Relaxed structures from a DFT study of an O vacancy near the interface of amorphous Al2O3 on amorphous In3GaZn2O8

They can include metastable forms and reference structures, such as a clean host or a free molecule. Learned potentials proposed many of the starting structures, and made any amorphous part.

A periodic cell (Al52Ga10In30O157Zn20), relaxed in r2SCAN:
269
Lattice="11 0 0 0 11 0 0 0 26.1985" pbc="T T T"
O 7.545 9.468 0.25
O 0.35 10.068 0.211
In 8.249 3.514 0.395
In 2.556 3.739 0.642
O 5.548 7.152 0.621
Zn 6.947 0.233 0.823
Zn 3.614 0.334 0.782
O 9.229 5.181 1.01
Ga 5.733 5.261 1.049
In 3.475 7.45 1.106
In 9.401 9.112 1.092
O 5.978 3.19 1.153
O 1.326 7.729 1.165
O 3.855 5.213 1.415
In 0.093 6.029 1.428
Zn 0.047 2.421 1.632
O 9.18 2.239 1.716
O 3.277 9.671 1.741
O 3.293 2.036 1.911
Zn 1.342 9.72 1.962
O 1.039 3.977 2.276
O 5.848 0.112 2.429
O 9.438 7.491 2.414
O 0.862 0.79 2.568
O 8.848 10.528 2.57
Zn 8.455 5.727 2.715
In 5.331 2.121 2.795
O 6.524 5.629 2.756
O 3.94 7.258 3.169
Zn 4.119 5.186 3.418
Ga 10.32 0.098 3.513
Ga 2.339 1.547 3.47
Zn 8.864 2.733 3.538
O 0.564 6.512 3.618
O 0.234 9.44 3.625
In 4.282 9.458 3.574
O 7.157 1.97 3.942
O 9.434 4.51 4.019
Ga 10.184 7.733 4.124
O 4.706 3.525 4.201
O 6.152 8.926 4.208
In 7.26 10.704 4.152
O 3.553 0.38 4.27
In 0.64 4.436 4.321
Zn 2.309 7.123 4.289
O 10.037 1.507 4.61
In 6.407 6.889 4.572
O 2.649 5.291 4.821
O 1.766 2.582 4.881
O 8.532 7.133 5.016
O 2.94 8.724 5.212
Zn 1.171 9.491 5.366
In 6.307 2.887 5.627
O 8.842 10.166 5.567
O 6.839 5.002 5.685
O 10.841 8.099 5.898
Zn 4.303 0.512 6.045
O 6.339 0.496 5.986
In 8.949 5.003 6.066
In 3.133 3.9 6.195
O 0.101 4.845 6.315
O 5.138 6.937 6.264
In 9.141 1.045 6.475
Zn 1.17 1.587 6.506
O 4.509 2.385 6.61
O 8.125 2.959 6.747
In 8.872 8.417 6.85
O 1.193 10.659 6.848
Zn 0.379 6.571 7.073
In 3.869 8.267 7.12
Zn 5.843 5.489 7.317
O 10.611 1.958 7.515
O 4.282 10.316 7.612
O 2.108 2.842 7.721
O 9.351 6.435 7.658
O 1.774 7.769 7.861
O 7.14 8.746 7.968
In 6.413 10.765 8.005
O 4.15 4.728 8.069
Ga 0.915 9.477 8.2
O 8.338 0.558 8.387
In 3.977 2.551 8.693
In 7.757 2.784 8.848
O 10.156 9.162 8.764
O 5.926 1.712 8.914
O 6.808 4.836 8.914
In 0.356 3.033 9.074
O 4.343 8.04 9.225
Zn 8.622 5.606 9.257
O 9.425 3.858 9.687
Zn 2.265 7.517 9.814
O 1.786 9.672 9.825
In 6.53 8.153 9.881
In 3.921 10.127 9.861
O 3.216 1.101 10.005
In 4.794 5.221 10.048
In 9.24 0.092 10.183
O 6.048 10.19 10.21
Ga 10.139 8.063 10.317
O 10.815 1.379 10.393
O 1.787 3.742 10.38
O 8.481 7.216 10.398
O 0.511 6.919 10.59
Zn 1.444 0.44 10.66
O 4.606 3.263 10.699
Zn 5.939 1.7 10.922
O 7.93 1.693 10.878
O 3.185 6.321 11.054
O 5.987 6.517 11.152
Ga 2.965 2.734 11.531
O 9.849 9.527 11.5
In 9.229 2.974 11.842
In 1.406 5.316 11.834
O 3.706 9.525 11.982
Zn 7.857 6.423 12.144
O 2.053 1.291 12.314
In 4.461 7.479 12.314
O 10.725 4.16 12.449
O 7.839 4.531 12.515
O 5.259 1.193 12.639
O 6.232 8.562 12.716
Zn 5.54 10.328 12.659
O 2.858 4.064 12.797
O 9.979 1.418 13.277
Ga 9.933 8.976 13.283
O 8.701 7.586 13.48
Ga 0.796 1.49 13.599
O 0.637 8.426 13.73
In 2.464 9.532 13.654
O 1.006 5.702 13.998
O 3.388 7.585 14.021
Al 7.196 4.177 14.094
Ga 5.835 1.905 14.208
O 5.479 3.765 14.162
Al 10.857 4.379 14.194
O 7.633 2.46 14.431
Zn 3.683 4.433 14.391
O 1.319 0.021 14.598
In 7.166 8.602 14.582
O 6.367 10.575 14.64
O 0.871 2.973 14.688
O 9.399 9.944 14.794
Al 0.763 7.12 14.94
In 9.086 1.102 15.177
O 7.301 5.582 15.228
Al 9.105 5.802 15.692
O 3.051 9.419 15.738
O 10.188 7.279 15.82
O 4.05 5.782 15.885
Al 3.635 7.653 15.853
O 5.653 7.678 15.905
O 5.201 1.551 15.954
O 2.998 3.541 16.249
O 1.913 6.903 16.241
Al 6.143 0.07 16.308
Al 5.794 5.855 16.328
Al 9.759 8.971 16.293
Al 1.806 10.565 16.289
Al 1.193 2.671 16.419
O 10.36 2.092 16.632
O 8.053 8.598 16.616
Al 2.377 5.214 16.709
O 7.817 0.442 16.788
O 2.01 1.196 16.913
Al 4.533 2.888 16.945
O 0.272 9.747 16.947
O 0.676 4.29 17.104
O 5.752 4.184 17.16
O 8.89 5.091 17.325
O 5.485 9.842 17.378
Al 9.771 3.54 17.462
Al 6.541 8.278 17.472
O 8.031 2.877 17.886
O 6.658 6.407 17.909
O 3.859 7.769 17.86
Al 7.285 4.477 18.048
O 2.579 10.297 18.224
Al 4.074 9.428 18.34
Al 7.905 1.223 18.367
O 4.198 2.082 18.462
O 2.568 5.314 18.463
Al 2.536 1.178 18.733
Al 0.821 9.64 18.686
O 1.425 2.584 18.935
Al 2.713 6.981 18.951
Al 1.118 4.382 19.093
O 6.446 0.599 19.162
O 10.171 3.497 19.23
O 1.329 8.018 19.163
O 6.803 8.544 19.236
O 10.147 9.1 19.292
O 9.32 0.894 19.386
O 0.024 5.757 19.442
O 0.76 0.209 19.612
Al 10.878 1.865 19.61
Al 7.21 6.812 19.664
O 7.509 4.784 19.821
Al 10.663 7.447 19.91
Al 5.07 1.572 19.965
Al 9.43 5.053 20.004
O 8.92 6.825 20.042
O 4.516 9.388 20.138
Al 6.366 10.004 20.285
Al 9.479 10.362 20.28
O 3.357 0.906 20.404
O 3.414 6.809 20.559
O 5.917 6.412 20.847
O 1.81 4.356 20.934
O 5.917 2.865 20.956
O 7.958 10.22 21.068
O 0.4 1.911 21.348
Al 6.119 4.666 21.306
Al 4.814 7.791 21.291
O 5.564 0.394 21.395
Al 0.927 0.196 21.508
Al 3.784 10.509 21.489
O 0.155 7.429 21.626
O 2.068 9.846 21.571
O 9.827 4.646 21.671
Al 2.931 5.529 21.663
O 10.386 10.406 21.775
O 6.152 8.805 21.968
Al 1.36 3.117 22.107
O 4.351 4.59 22.203
Al 6.487 1.708 22.296
Al 1.691 8.171 22.404
Al 0.115 5.769 22.558
O 3.617 8.289 22.588
O 8.152 2.284 22.695
Al 7.541 9.58 22.657
O 7.168 4.862 22.819
O 1.89 6.329 22.842
O 2.753 2.415 23.005
Al 8.79 4.069 22.984
O 3.971 10.924 23.306
O 0.645 4.066 23.361
O 1.004 0.414 23.469
Al 4.126 3.412 23.514
O 8.948 8.894 23.492
Al 10.42 9.989 23.466
O 7.027 0.085 23.585
O 5.573 2.4 23.685
O 9.83 5.899 23.808
Al 2.642 0.868 23.898
O 0.718 8.8 23.874
O 4.974 6.426 24.082
Al 6.523 5.754 24.234
Al 4.115 7.898 24.216
Al 8.495 1.46 24.262
Al 9.219 7.377 24.445
Al 5.399 10.793 24.358
O 9.808 0.314 24.592
O 9.319 3.361 24.606
O 5.361 9.088 24.821
O 7.523 7.1 24.856
Al 0.041 3.867 24.979
O 3.987 3.389 25.297
Al 0.518 0.613 25.373
O 2.792 8.046 25.354
O 2.339 0.639 25.578
Al 5.666 2.586 25.594
O 6.565 4.589 25.568
Al 0.996 8.405 25.637
O 7.438 1.778 25.663
O 5.171 0.761 25.832
O 10.234 7.777 25.823
Al 6.521 8.203 25.836
O 0.437 2.341 25.87
O 1.001 4.963 25.982

A periodic cell (Al52Ga10In30O157Zn20), relaxed in r2SCAN:
269
Lattice="11 0 0 0 11 0 0 0 26.1985" pbc="T T T"
O 0.387 10.115 0.206
In 8.293 3.508 0.334
O 7.545 9.453 0.257
In 2.545 3.74 0.617
O 5.566 7.116 0.6
Zn 6.934 0.211 0.848
Zn 3.598 0.355 0.787
O 9.261 5.183 0.987
Ga 5.738 5.229 1.052
In 3.496 7.446 1.107
In 9.406 9.139 1.12
O 5.975 3.179 1.151
O 1.351 7.758 1.18
O 3.857 5.204 1.414
In 0.114 6.055 1.436
Zn 0.039 2.462 1.605
O 9.172 2.255 1.71
O 3.288 9.685 1.736
O 3.295 2.053 1.915
Zn 1.351 9.746 1.964
O 1.042 3.994 2.278
O 9.43 7.498 2.425
O 5.839 0.113 2.451
O 0.856 0.823 2.558
O 8.839 10.556 2.573
Zn 8.463 5.72 2.683
In 5.328 2.128 2.802
O 6.536 5.62 2.752
O 3.953 7.262 3.168
Zn 4.103 5.182 3.412
Ga 10.324 0.13 3.501
Ga 2.333 1.567 3.468
Zn 8.852 2.749 3.528
O 0.566 6.529 3.622
O 0.225 9.464 3.62
In 4.288 9.474 3.571
O 7.153 1.977 3.95
O 9.431 4.522 4.013
Ga 10.178 7.74 4.131
O 4.701 3.532 4.209
O 6.155 8.927 4.207
In 7.257 10.71 4.168
O 3.538 0.389 4.272
In 0.635 4.446 4.319
Zn 2.316 7.134 4.284
O 10.026 1.525 4.61
In 6.405 6.887 4.562
O 2.645 5.301 4.822
O 1.761 2.594 4.886
O 8.527 7.141 5.03
O 2.942 8.734 5.208
Zn 1.171 9.502 5.356
In 6.303 2.891 5.634
O 8.832 10.175 5.582
O 6.835 5.005 5.686
O 10.839 8.114 5.899
Zn 4.289 0.517 6.047
O 6.325 0.501 5.99
In 8.944 5.016 6.061
In 3.133 3.907 6.194
O 0.094 4.853 6.313
O 5.141 6.945 6.263
In 9.141 1.056 6.477
Zn 1.173 1.593 6.509
O 4.503 2.389 6.615
O 8.125 2.966 6.752
O 1.204 10.663 6.846
In 8.865 8.424 6.855
Zn 0.377 6.58 7.07
In 3.869 8.273 7.118
Zn 5.842 5.498 7.318
O 10.616 1.944 7.529
O 4.277 10.321 7.617
O 2.104 2.853 7.723
O 9.353 6.444 7.662
O 1.774 7.774 7.861
O 7.138 8.754 7.98
In 6.407 10.772 8.008
O 4.15 4.734 8.071
Ga 0.915 9.482 8.197
O 8.333 0.565 8.388
In 3.972 2.558 8.695
O 10.157 9.172 8.769
O 5.923 1.717 8.916
In 7.755 2.788 8.851
O 6.808 4.841 8.915
In 0.355 3.039 9.076
O 4.34 8.045 9.228
Zn 8.623 5.611 9.256
O 9.425 3.862 9.689
Zn 2.267 7.516 9.813
O 1.782 9.679 9.826
In 6.528 8.159 9.89
In 3.915 10.131 9.863
O 3.211 1.107 10.01
In 4.798 5.221 10.048
In 9.244 0.092 10.176
O 6.04 10.196 10.223
Ga 10.142 8.066 10.319
O 10.808 1.389 10.407
O 1.788 3.741 10.384
O 8.483 7.219 10.403
O 0.515 6.921 10.594
Zn 1.437 0.443 10.664
O 4.607 3.265 10.704
Zn 5.94 1.7 10.924
O 7.93 1.692 10.88
O 3.186 6.319 11.055
O 5.989 6.517 11.155
Ga 2.966 2.73 11.534
O 9.853 9.53 11.504
In 9.238 2.966 11.839
In 1.408 5.314 11.836
O 3.703 9.522 11.985
Zn 7.862 6.417 12.145
O 2.053 1.288 12.32
In 4.46 7.477 12.314
O 10.731 4.154 12.452
O 7.845 4.526 12.52
O 5.26 1.191 12.642
Zn 5.543 10.327 12.648
O 6.231 8.561 12.718
O 2.856 4.058 12.803
O 9.981 1.417 13.288
Ga 9.936 8.975 13.284
O 8.703 7.585 13.481
Ga 0.798 1.487 13.608
O 0.638 8.421 13.736
In 2.466 9.526 13.658
O 1.009 5.696 14.002
O 3.392 7.578 14.025
Al 7.201 4.17 14.098
Ga 5.838 1.899 14.211
O 5.482 3.76 14.17
Al 10.858 4.373 14.196
O 7.635 2.455 14.441
Zn 3.687 4.431 14.392
O 1.321 0.014 14.604
In 7.167 8.597 14.582
O 6.373 10.571 14.642
O 0.868 2.967 14.701
O 9.404 9.941 14.799
Al 0.766 7.114 14.944
In 9.089 1.099 15.186
O 7.305 5.572 15.235
Al 9.111 5.789 15.697
O 3.052 9.411 15.742
O 10.191 7.27 15.825
O 4.054 5.773 15.89
Al 3.639 7.646 15.855
O 5.658 7.669 15.91
O 5.202 1.544 15.958
O 1.916 6.894 16.246
Al 6.146 0.063 16.309
O 2.997 3.532 16.257
Al 5.8 5.846 16.333
Al 9.762 8.963 16.294
Al 1.805 10.555 16.294
Al 1.192 2.663 16.433
O 8.057 8.594 16.619
O 10.36 2.085 16.652
Al 2.381 5.206 16.713
O 7.818 0.436 16.797
O 2.006 1.184 16.921
Al 4.534 2.879 16.948
O 0.272 9.737 16.956
O 0.675 4.281 17.125
O 5.755 4.175 17.17
O 8.893 5.079 17.33
O 5.491 9.836 17.383
Al 9.775 3.533 17.487
Al 6.547 8.271 17.474
O 8.034 2.866 17.907
O 6.667 6.397 17.916
O 3.866 7.763 17.86
Al 7.292 4.468 18.056
O 2.582 10.284 18.231
Al 4.081 9.421 18.345
Al 7.909 1.21 18.378
O 4.196 2.064 18.461
O 2.573 5.308 18.466
Al 2.532 1.161 18.739
Al 0.825 9.627 18.695
O 1.426 2.573 18.942
Al 2.723 6.975 18.951
Al 1.129 4.374 19.102
O 6.453 0.581 19.179
O 1.334 8.003 19.168
O 6.816 8.536 19.239
O 10.167 3.488 19.261
O 10.157 9.088 19.312
O 9.323 0.881 19.4
O 0.029 5.74 19.476
O 0.767 0.201 19.62
Al 10.881 1.854 19.619
Al 7.223 6.805 19.667
O 7.517 4.772 19.832
Al 10.675 7.436 19.93
Al 5.065 1.547 19.956
Al 9.436 5.046 20.046
O 8.928 6.817 20.062
O 4.528 9.375 20.143
Al 6.377 9.985 20.299
Al 9.487 10.351 20.297
O 3.367 0.881 20.407
O 3.435 6.801 20.553
O 5.929 6.401 20.846
O 5.916 2.849 20.936
O 1.833 4.342 20.925
O 7.968 10.204 21.088
Al 6.117 4.656 21.294
Al 4.827 7.777 21.291
O 5.566 0.371 21.413
O 0.404 1.907 21.357
Al 0.933 0.192 21.519
Al 3.786 10.482 21.506
Al 2.953 5.516 21.649
O 0.176 7.417 21.641
O 2.069 9.838 21.579
O 9.794 4.663 21.738
O 10.395 10.4 21.79
O 6.171 8.779 21.964
Al 1.387 3.106 22.105
O 4.367 4.571 22.189
Al 6.451 1.705 22.268
Al 1.711 8.164 22.415
Al 0.165 5.768 22.59
O 3.641 8.302 22.586
O 8.139 2.175 22.691
Al 7.566 9.522 22.664
O 7.171 4.802 22.807
O 1.944 6.334 22.834
Al 8.736 3.907 22.931
O 2.783 2.395 22.981
O 0.706 4.075 23.348
O 3.971 10.907 23.329
O 1.01 0.413 23.48
Al 4.139 3.403 23.509
O 8.983 8.864 23.497
Al 10.452 9.975 23.481
O 7.044 0.007 23.632
O 5.582 2.377 23.68
Al 2.649 0.874 23.907
O 0.749 8.794 23.888
O 10.075 5.953 23.965
O 5.016 6.414 24.043
Al 8.385 1.267 24.245
Al 6.556 5.723 24.226
Al 4.132 7.869 24.211
Al 5.393 10.754 24.382
Al 9.282 7.375 24.49
O 9.805 0.289 24.596
O 9.3 3.455 24.571
O 7.57 7.065 24.847
O 5.38 9.05 24.822
Al 10.998 4.027 24.942
O 4.001 3.388 25.286
Al 0.506 0.682 25.374
O 2.816 8.039 25.356
O 2.333 0.738 25.591
Al 5.671 2.578 25.6
O 6.571 4.56 25.559
O 7.439 1.753 25.661
Al 1.021 8.434 25.656
O 5.171 0.745 25.838
O 0.389 2.425 25.836
Al 6.55 8.168 25.829
O 10.248 7.84 25.877
O 1.041 5.018 25.989

A periodic cell (Al52Ga10In30O157Zn20), relaxed in r2SCAN:
269
Lattice="11 0 0 0 11 0 0 0 26.1985" pbc="T T T"
O 0.382 10.106 0.208
In 8.285 3.508 0.345
O 7.546 9.457 0.257
In 2.548 3.74 0.623
O 5.563 7.123 0.605
Zn 6.936 0.215 0.845
Zn 3.6 0.351 0.787
O 9.255 5.182 0.991
Ga 5.738 5.235 1.052
In 3.493 7.447 1.108
In 9.405 9.134 1.117
O 5.976 3.181 1.153
O 1.348 7.751 1.178
O 3.858 5.205 1.415
In 0.11 6.049 1.434
Zn 0.042 2.452 1.611
O 9.174 2.253 1.713
O 3.287 9.682 1.738
O 3.295 2.049 1.915
Zn 1.35 9.74 1.965
O 1.042 3.99 2.278
O 5.841 0.112 2.448
O 9.431 7.496 2.425
O 0.858 0.816 2.562
O 8.842 10.551 2.575
Zn 8.462 5.721 2.69
In 5.33 2.127 2.802
O 6.534 5.622 2.754
O 3.952 7.261 3.17
Zn 4.108 5.183 3.415
Ga 10.325 0.123 3.506
Ga 2.336 1.563 3.47
Zn 8.855 2.746 3.532
O 0.567 6.525 3.622
O 0.228 9.459 3.622
In 4.288 9.47 3.572
O 7.155 1.975 3.95
O 9.432 4.52 4.016
Ga 10.18 7.738 4.131
O 4.703 3.53 4.209
O 6.156 8.927 4.208
In 7.259 10.708 4.167
O 3.542 0.387 4.273
In 0.637 4.444 4.32
Zn 2.315 7.131 4.286
O 10.03 1.521 4.612
In 6.407 6.887 4.566
O 2.647 5.299 4.823
O 1.764 2.591 4.886
O 8.529 7.139 5.029
O 2.943 8.731 5.21
Zn 1.172 9.499 5.359
In 6.305 2.89 5.634
O 8.836 10.172 5.58
O 6.838 5.004 5.687
O 10.841 8.11 5.899
Zn 4.294 0.516 6.048
O 6.33 0.5 5.991
In 8.946 5.013 6.063
In 3.134 3.905 6.195
O 0.097 4.851 6.314
O 5.142 6.943 6.265
In 9.142 1.054 6.478
Zn 1.173 1.591 6.509
O 4.505 2.388 6.615
O 8.126 2.964 6.752
O 1.203 10.662 6.847
In 8.868 8.422 6.855
Zn 0.379 6.577 7.072
In 3.87 8.271 7.119
Zn 5.844 5.496 7.319
O 10.617 1.945 7.528
O 4.279 10.319 7.617
O 2.106 2.851 7.723
O 9.354 6.441 7.663
O 1.775 7.772 7.863
O 7.14 8.752 7.979
In 6.41 10.77 8.009
O 4.152 4.732 8.072
Ga 0.917 9.481 8.199
O 8.335 0.563 8.389
In 3.974 2.556 8.696
O 10.158 9.169 8.769
O 5.925 1.716 8.917
In 7.756 2.786 8.852
O 6.809 4.84 8.916
In 0.357 3.037 9.077
O 4.342 8.043 9.229
Zn 8.624 5.609 9.258
O 9.426 3.861 9.69
Zn 2.268 7.516 9.814
O 1.784 9.677 9.827
In 6.53 8.157 9.889
In 3.917 10.13 9.864
O 3.213 1.106 10.01
In 4.799 5.221 10.05
In 9.244 0.091 10.178
O 6.043 10.195 10.221
Ga 10.143 8.064 10.319
O 10.811 1.387 10.406
O 1.79 3.74 10.384
O 8.485 7.218 10.403
O 0.516 6.92 10.595
Zn 1.44 0.442 10.665
O 4.608 3.264 10.704
Zn 5.941 1.7 10.925
O 7.931 1.691 10.881
O 3.188 6.319 11.057
O 5.99 6.516 11.155
Ga 2.968 2.73 11.534
O 9.854 9.529 11.504
In 9.238 2.966 11.841
In 1.409 5.314 11.837
O 3.705 9.523 11.985
Zn 7.862 6.417 12.145
O 2.054 1.287 12.32
In 4.462 7.477 12.315
O 10.732 4.154 12.453
O 7.846 4.527 12.521
O 5.26 1.191 12.642
O 6.233 8.56 12.719
Zn 5.544 10.326 12.652
O 2.858 4.058 12.803
O 9.982 1.416 13.288
Ga 9.937 8.975 13.285
O 8.704 7.585 13.482
Ga 0.799 1.487 13.607
O 0.64 8.421 13.736
In 2.467 9.527 13.658
O 1.009 5.696 14.003
O 3.393 7.578 14.025
Al 7.202 4.171 14.098
Ga 5.838 1.9 14.212
O 5.484 3.761 14.169
Al 10.859 4.373 14.197
O 7.636 2.455 14.44
Zn 3.688 4.432 14.392
O 1.321 0.014 14.604
In 7.169 8.598 14.583
O 6.373 10.571 14.643
O 0.87 2.967 14.701
O 9.404 9.941 14.799
Al 0.766 7.114 14.945
In 9.09 1.099 15.186
O 7.306 5.574 15.235
Al 9.111 5.791 15.697
O 3.053 9.412 15.742
O 10.191 7.271 15.825
O 4.055 5.774 15.889
Al 3.64 7.646 15.855
O 5.659 7.67 15.91
O 5.203 1.545 15.958
O 1.917 6.895 16.246
Al 6.147 0.064 16.31
O 2.998 3.533 16.256
Al 5.8 5.847 16.333
Al 9.762 8.963 16.295
Al 1.806 10.556 16.293
Al 1.193 2.663 16.432
O 10.361 2.086 16.65
O 8.057 8.594 16.619
Al 2.381 5.207 16.713
O 7.819 0.437 16.796
O 2.008 1.185 16.92
Al 4.535 2.881 16.948
O 0.273 9.738 16.955
O 0.676 4.282 17.122
O 5.755 4.176 17.169
O 8.893 5.08 17.33
O 5.491 9.837 17.383
Al 9.775 3.534 17.484
Al 6.547 8.272 17.475
O 8.034 2.868 17.904
O 6.666 6.398 17.916
O 3.866 7.763 17.861
Al 7.291 4.469 18.055
O 2.583 10.285 18.23
Al 4.081 9.421 18.345
Al 7.909 1.212 18.377
O 4.197 2.066 18.461
O 2.574 5.309 18.466
Al 2.533 1.162 18.738
Al 0.826 9.629 18.694
O 1.427 2.574 18.94
Al 2.723 6.975 18.952
Al 1.128 4.375 19.101
O 6.452 0.584 19.177
O 1.334 8.005 19.167
O 6.815 8.537 19.239
O 10.169 3.489 19.256
O 10.156 9.09 19.308
O 9.324 0.882 19.398
O 0.029 5.742 19.471
O 0.767 0.202 19.619
Al 10.882 1.855 19.617
Al 7.222 6.806 19.668
O 7.516 4.774 19.831
Al 10.674 7.438 19.927
Al 5.066 1.551 19.957
Al 9.436 5.046 20.039
O 8.927 6.818 20.059
O 4.527 9.377 20.143
Al 6.376 9.988 20.297
Al 9.486 10.352 20.295
O 3.366 0.885 20.407
O 3.432 6.802 20.555
O 5.929 6.403 20.848
O 5.916 2.852 20.941
O 1.831 4.343 20.926
O 7.967 10.207 21.085
Al 6.118 4.658 21.298
Al 4.826 7.779 21.293
O 5.566 0.375 21.41
O 0.405 1.907 21.355
Al 0.932 0.192 21.517
Al 3.786 10.486 21.503
O 0.174 7.419 21.639
O 2.069 9.838 21.578
O 9.8 4.658 21.727
Al 2.95 5.518 21.653
O 10.394 10.401 21.788
O 6.168 8.785 21.966
Al 1.384 3.107 22.105
O 4.366 4.574 22.192
Al 6.457 1.704 22.273
Al 1.708 8.164 22.414
Al 0.155 5.768 22.589
O 3.637 8.299 22.587
O 8.142 2.191 22.687
Al 7.562 9.535 22.664
O 7.172 4.812 22.81
O 1.935 6.332 22.837
Al 8.744 3.927 22.938
O 2.779 2.398 22.986
O 3.972 10.91 23.325
O 0.695 4.071 23.351
O 1.01 0.412 23.478
Al 4.137 3.405 23.511
O 8.977 8.871 23.497
Al 10.447 9.977 23.479
O 7.044 0.026 23.625
O 5.582 2.381 23.682
Al 2.648 0.872 23.905
O 10.03 5.946 23.938
O 0.744 8.795 23.886
O 5.011 6.416 24.05
Al 8.404 1.3 24.247
Al 6.553 5.729 24.228
Al 4.13 7.874 24.213
Al 5.396 10.762 24.379
Al 9.271 7.378 24.484
O 9.807 0.292 24.595
O 9.303 3.428 24.576
O 5.378 9.058 24.822
Al 0.006 3.988 24.95
O 7.561 7.073 24.85
O 3.999 3.388 25.289
Al 0.509 0.667 25.374
O 2.813 8.04 25.357
O 2.335 0.719 25.589
Al 5.67 2.579 25.601
O 6.572 4.566 25.562
O 7.438 1.756 25.663
Al 1.017 8.429 25.654
O 5.171 0.748 25.838
O 0.397 2.406 25.843
Al 6.545 8.175 25.832
O 10.246 7.83 25.87
O 1.032 5.004 25.987
